Relaxed surfaces of YVO3 (Pnma)

Miller indices refer to the conventional cell with roughly a = 5.6 Å, b = 7.5 Å, c = 5.3 Å. A slab's termination, or an adsorbate's site, needn't be the most stable one. Unless it was free, the lattice is the bulk crystal's, which may come from another functional.

A (121) slab (36 O, 12 V and 12 Y atoms, net moment 24 μB), relaxed in r2SCAN+U:
60
Lattice="7.7521 0 0 -0.5794 10.7942 0 0 0 23.0151" pbc="T T F"
O 6.986 9.044 7.737
O 3.783 1.638 7.885
O -0.145 3.403 7.968
O 4.017 7.025 7.964
O 1.982 5.119 8.302
Y 1.967 2.754 8.668
V -0.324 10.445 8.721
V 4.101 0.033 8.794
Y 5.69 2.675 8.756
V 0.12 5.089 8.816
V 3.83 5.39 8.832
O 6.103 0.467 8.911
O 1.707 10.059 8.879
Y 5.849 7.764 9.042
Y 2.17 7.875 9.03
O 5.858 5.239 9.246
O 0.212 6.963 9.685
O 3.671 3.6 9.827
O 4.14 9.023 9.865
O 0.874 1.36 9.963
O 3.236 6.407 10.415
O 0.594 4.16 10.512
O 7.16 9.579 10.501
O 3.909 0.752 10.622
O 6.058 2.518 10.922
Y 6.02 0.038 11.216
Y 1.382 10.726 11.371
V 0.285 2.494 11.514
V 4.161 2.493 11.513
O 5.862 7.269 11.533
V -0.006 7.889 11.513
V 3.872 7.888 11.512
O 1.879 8.51 11.496
Y 6.358 5.052 11.651
Y 2.302 4.949 11.81
O 2.265 2.47 12.106
O 4.412 4.235 12.402
O -0.027 0.826 12.517
O 0.58 6.2 12.526
O 4.509 9.371 12.612
O 7.448 3.626 13.068
O 4.653 1.382 13.197
O 3.601 6.754 13.161
O -0.223 8.816 13.342
O 1.884 10.538 13.781
Y 5.572 7.904 13.997
Y 1.894 8.016 13.982
O 2.22 4.518 14.116
V 4.22 4.951 14.231
O 6.034 5.721 14.152
V 3.912 10.388 14.192
V -0.13 10.686 14.209
Y 2.63 2.309 14.27
V 0.312 5.334 14.304
Y 6.356 2.227 14.356
O 5.761 10.655 14.724
O 0.715 1.578 15.061
O 4.537 3.344 15.139
O 3.724 8.751 15.062
O 0.759 6.734 15.288

A (121) slab with H added as an adsorbate (1 H, 36 O, 12 V and 12 Y atoms, net moment 25 μB), relaxed in r2SCAN+U with the first 19 atoms held:
61
Lattice="7.7521 0 0 -0.5794 10.7942 0 0 0 23.0151" pbc="T T F"
O 6.972 9.036 6.51
O 3.796 1.611 6.642
O -0.143 3.356 6.705
O 3.999 7.006 6.702
O 1.987 5.056 7.007
Y 1.964 2.719 7.409
Y 5.688 2.66 7.494
V 0.128 5.066 7.532
V -0.319 10.418 7.503
V 4.113 0.007 7.562
V 3.808 5.365 7.564
O 1.713 10.048 7.633
O 6.119 0.451 7.688
Y 5.842 7.707 7.78
Y 2.162 7.867 7.775
O 5.847 5.197 7.958
O 0.218 6.924 8.352
O 3.653 3.586 8.577
O 4.158 9.01 8.612
O 0.879 1.329 8.735
O 0.598 4.15 9.229
O 3.229 6.405 9.152
O 7.217 9.562 9.325
O 3.922 0.734 9.377
O 6.061 2.528 9.661
Y 6.036 0.049 10.003
V 4.16 2.488 10.228
O 5.853 7.246 10.239
Y 1.406 10.74 10.198
V 0.288 2.49 10.255
Y 6.346 5.028 10.342
V -0.006 7.884 10.264
V 3.872 7.899 10.258
O 1.886 8.521 10.291
Y 2.286 4.944 10.521
O 2.269 2.461 10.831
O 4.405 4.232 11.133
O 0.522 6.215 11.201
O -0.041 0.904 11.345
O 4.518 9.379 11.382
O 7.471 3.654 11.793
O 4.657 1.394 11.89
O 3.576 6.752 11.903
O -0.25 8.789 12.164
O 1.931 10.6 12.565
Y 5.579 7.863 12.72
Y 1.899 8.082 12.735
O 2.208 4.508 12.813
V 4.184 4.986 12.938
O 6.025 5.691 12.907
Y 2.707 2.294 12.957
Y 6.281 2.274 13.045
V 0.321 5.345 13.005
V 3.955 10.402 13.01
V -0.163 10.668 13.022
O 6.231 0.094 13.663
O 3.768 8.738 13.824
O 4.485 3.342 13.851
O 0.803 6.718 14.008
O 0.723 1.791 14.069
H 0.668 1.66 15.02

A (121) slab with H added as an adsorbate (1 H, 36 O, 12 V and 12 Y atoms, net moment 25 μB), relaxed in r2SCAN+U with the first 19 atoms held:
61
Lattice="7.7521 0 0 -0.5794 10.7942 0 0 0 23.0151" pbc="T T F"
O 6.972 9.036 6.51
O 3.796 1.611 6.642
O -0.143 3.356 6.705
O 3.999 7.006 6.702
O 1.987 5.056 7.007
Y 1.964 2.719 7.409
Y 5.688 2.66 7.494
V 0.128 5.066 7.532
V -0.319 10.418 7.503
V 4.113 0.007 7.562
V 3.808 5.365 7.564
O 1.713 10.048 7.633
O 6.119 0.451 7.688
Y 5.842 7.707 7.78
Y 2.162 7.867 7.775
O 5.847 5.197 7.958
O 0.218 6.924 8.352
O 3.653 3.586 8.577
O 4.158 9.01 8.612
O 0.869 1.327 8.725
O 0.6 4.148 9.237
O 3.219 6.394 9.153
O 7.216 9.549 9.304
O 3.929 0.733 9.394
O 6.053 2.508 9.668
Y 6.039 0.031 9.96
V 0.283 2.497 10.237
O 5.852 7.265 10.239
V 3.861 7.894 10.246
Y 1.413 10.739 10.15
V 4.163 2.497 10.275
V 0 7.876 10.252
O 1.88 8.525 10.256
Y 6.315 5.041 10.397
Y 2.293 4.938 10.561
O 2.253 2.439 10.84
O 4.398 4.206 11.182
O 0.538 6.233 11.214
O 7.7 0.852 11.301
O 4.495 9.398 11.353
O 7.451 3.639 11.777
O 3.551 6.784 11.873
O 4.62 1.462 12.039
O -0.225 8.84 12.155
O 1.884 10.568 12.547
Y 5.569 7.906 12.711
Y 1.907 8.073 12.728
O 2.128 4.47 12.874
O 6.107 5.774 12.874
Y 2.571 2.321 13.003
V 4.139 5.082 12.98
V 0.308 5.391 13.037
V 3.928 10.423 12.952
V -0.137 10.66 12.964
Y 6.441 2.222 13.065
O 5.762 10.69 13.494
O 0.709 1.588 13.831
O 3.743 8.768 13.811
O 0.851 6.743 14.042
O 4.558 3.229 14.155
H 4.559 3.469 15.086

A (121) slab with H added as an adsorbate (1 H, 36 O, 12 V and 12 Y atoms, net moment 23 μB), relaxed in r2SCAN+U with the first 19 atoms held:
61
Lattice="7.7521 0 0 -0.5794 10.7942 0 0 0 23.0151" pbc="T T F"
O 6.972 9.036 6.51
O 3.796 1.611 6.642
O -0.143 3.356 6.705
O 3.999 7.006 6.702
O 1.987 5.056 7.007
Y 1.964 2.719 7.409
Y 5.688 2.66 7.494
V 0.128 5.066 7.532
V -0.319 10.418 7.503
V 4.113 0.007 7.562
V 3.808 5.365 7.564
O 1.713 10.048 7.633
O 6.119 0.451 7.688
Y 5.842 7.707 7.78
Y 2.162 7.867 7.775
O 5.847 5.197 7.958
O 0.218 6.924 8.352
O 3.653 3.586 8.577
O 4.158 9.01 8.612
O 0.877 1.335 8.722
O 0.586 4.148 9.236
O 3.223 6.404 9.15
O 7.22 9.544 9.307
O 3.932 0.741 9.394
O 6.054 2.522 9.665
Y 6.047 0.049 9.979
O 5.852 7.262 10.212
V 3.871 7.893 10.246
Y 1.411 10.74 10.162
V 0.282 2.487 10.255
V 4.163 2.497 10.277
V -0.016 7.876 10.263
O 1.88 8.508 10.293
Y 6.321 5.039 10.351
Y 2.272 4.945 10.533
O 2.262 2.465 10.855
O 4.383 4.257 11.132
O 0.516 6.22 11.247
O -0.005 0.824 11.265
O 4.511 9.388 11.354
O 7.448 3.654 11.772
O 3.576 6.781 11.894
O 4.663 1.456 12.006
O -0.235 8.812 12.187
O 1.897 10.541 12.51
Y 5.54 7.929 12.742
Y 1.909 8.083 12.696
O 2.183 4.555 12.809
O 6.024 5.749 12.812
V 3.941 10.454 12.931
Y 2.621 2.359 13.032
V 4.197 4.988 12.954
V -0.144 10.696 12.972
V 0.246 5.306 13.069
Y 6.422 2.35 13.224
O 5.758 10.719 13.506
O 0.748 1.562 13.813
O 3.712 8.779 13.794
O 4.489 3.429 13.902
O 0.73 6.624 13.978
H 7.516 4.115 14.228

A (121) slab with H added as an adsorbate (1 H, 36 O, 12 V and 12 Y atoms, net moment 25 μB), relaxed in r2SCAN+U with the first 19 atoms held:
61
Lattice="7.7521 0 0 -0.5794 10.7942 0 0 0 23.0151" pbc="T T F"
O 6.972 9.036 6.51
O 3.796 1.611 6.642
O -0.143 3.356 6.705
O 3.999 7.006 6.702
O 1.987 5.056 7.007
Y 1.964 2.719 7.409
Y 5.688 2.66 7.494
V 0.128 5.066 7.532
V -0.319 10.418 7.503
V 4.113 0.007 7.562
V 3.808 5.365 7.564
O 1.713 10.048 7.633
O 6.119 0.451 7.688
Y 5.842 7.707 7.78
Y 2.162 7.867 7.775
O 5.847 5.197 7.958
O 0.218 6.924 8.352
O 3.653 3.586 8.577
O 4.158 9.01 8.612
O 0.884 1.337 8.731
O 0.604 4.146 9.236
O 3.228 6.391 9.152
O 7.199 9.549 9.3
O 3.925 0.742 9.382
O 6.073 2.54 9.651
Y 6.004 0.03 10.021
V 0.001 7.894 10.221
O 1.884 8.517 10.241
Y 1.405 10.749 10.171
V 0.293 2.486 10.261
V 4.18 2.497 10.252
Y 6.353 5.026 10.348
O 5.862 7.261 10.263
V 3.866 7.884 10.253
Y 2.298 4.927 10.535
O 2.28 2.453 10.863
O 4.411 4.254 11.126
O 0.556 6.246 11.202
O -0.03 0.837 11.288
O 4.404 9.346 11.416
O 7.47 3.664 11.788
O 4.78 1.422 11.884
O 3.591 6.775 11.921
O -0.216 8.862 12.091
O 1.874 10.564 12.526
Y 1.891 8.117 12.644
Y 5.663 7.896 12.657
O 2.225 4.528 12.839
V 4.224 4.984 12.947
O 6.062 5.737 12.872
Y 2.693 2.295 13.025
V 0.354 5.376 13.003
V 3.984 10.518 13.014
V -0.101 10.737 13.007
Y 6.405 2.271 13.12
O 5.821 10.697 13.595
O 0.762 1.65 13.818
O 4.568 3.387 13.866
O 0.806 6.806 13.964
O 3.812 8.625 14.006
H 3.792 8.676 14.965

A (121) slab with H added as an adsorbate (1 H, 36 O, 12 V and 12 Y atoms, net moment 25 μB), relaxed in r2SCAN+U with the first 19 atoms held:
61
Lattice="7.7521 0 0 -0.5794 10.7942 0 0 0 23.0151" pbc="T T F"
O 6.972 9.036 6.51
O 3.796 1.611 6.642
O -0.143 3.356 6.705
O 3.999 7.006 6.702
O 1.987 5.056 7.007
Y 1.964 2.719 7.409
Y 5.688 2.66 7.494
V 0.128 5.066 7.532
V -0.319 10.418 7.503
V 4.113 0.007 7.562
V 3.808 5.365 7.564
O 1.713 10.048 7.633
O 6.119 0.451 7.688
Y 5.842 7.707 7.78
Y 2.162 7.867 7.775
O 5.847 5.197 7.958
O 0.218 6.924 8.352
O 3.653 3.586 8.577
O 4.158 9.01 8.612
O 0.876 1.339 8.728
O 3.221 6.394 9.153
O 0.592 4.163 9.254
O 7.21 9.549 9.305
O 3.919 0.745 9.377
O 6.057 2.516 9.66
Y 6.027 0.038 9.978
Y 1.405 10.743 10.149
O 5.851 7.253 10.241
V 3.87 7.883 10.247
V 0.285 2.495 10.258
V 4.16 2.498 10.255
V -0.008 7.88 10.262
O 1.885 8.526 10.263
Y 6.341 5.041 10.35
Y 2.294 4.956 10.582
O 2.263 2.468 10.858
O 4.415 4.239 11.142
O -0.03 0.83 11.282
O 0.534 6.263 11.252
O 4.491 9.376 11.359
O 7.416 3.635 11.783
O 4.658 1.374 11.93
O 3.571 6.766 11.889
O -0.227 8.825 12.185
O 1.889 10.553 12.537
Y 5.556 7.909 12.742
Y 1.914 8.088 12.674
O 2.275 4.511 12.882
Y 2.65 2.313 13.023
V 4.242 4.943 12.989
V 0.294 5.253 13.018
O 5.979 5.784 13.003
V 3.929 10.408 12.951
V -0.132 10.69 12.979
Y 6.357 2.223 13.085
O 5.755 10.685 13.504
O 0.721 1.612 13.813
O 3.707 8.769 13.82
O 4.568 3.316 13.894
O 0.834 6.894 14.215
H 1.235 6.7 15.065

A (121) slab (36 O, 12 V and 12 Y atoms, net moment 24 μB), relaxed in r2SCAN+U with the first 19 atoms held:
60
Lattice="7.7521 0 0 -0.5794 10.7942 0 0 0 23.0151" pbc="T T F"
O 6.972 9.036 6.51
O 3.796 1.611 6.642
O -0.143 3.356 6.705
O 3.999 7.006 6.702
O 1.987 5.056 7.007
Y 1.964 2.719 7.409
Y 5.688 2.66 7.494
V 0.128 5.066 7.532
V -0.319 10.418 7.503
V 4.113 0.007 7.562
V 3.808 5.365 7.564
O 1.713 10.048 7.633
O 6.119 0.451 7.688
Y 5.842 7.707 7.78
Y 2.162 7.867 7.775
O 5.847 5.197 7.958
O 0.218 6.924 8.352
O 3.653 3.586 8.577
O 4.158 9.01 8.612
O 0.879 1.335 8.729
O 0.594 4.147 9.236
O 3.227 6.401 9.152
O 7.216 9.55 9.305
O 3.922 0.739 9.383
O 6.056 2.522 9.662
Y 6.033 0.041 9.982
O 5.857 7.257 10.234
Y 1.407 10.74 10.165
V 0.285 2.492 10.258
V 4.161 2.492 10.258
V -0.005 7.888 10.257
V 3.87 7.888 10.258
O 1.885 8.519 10.279
Y 6.335 5.038 10.351
Y 2.288 4.942 10.535
O 2.265 2.461 10.853
O 4.399 4.243 11.133
O 0.526 6.227 11.21
O -0.025 0.836 11.278
O 4.514 9.376 11.363
O 7.441 3.648 11.786
O 4.669 1.397 11.939
O 3.582 6.767 11.903
O -0.226 8.853 12.159
O 1.896 10.58 12.555
Y 5.581 7.913 12.741
Y 1.899 8.068 12.736
O 2.203 4.533 12.829
O 6.028 5.731 12.881
Y 2.634 2.324 13.021
V 4.209 4.976 12.954
V 0.308 5.359 13.013
V 3.934 10.413 12.953
V -0.137 10.712 12.981
Y 6.358 2.263 13.108
O 5.757 10.716 13.507
O 0.713 1.627 13.809
O 3.742 8.772 13.814
O 4.527 3.372 13.874
O 0.767 6.74 14.007
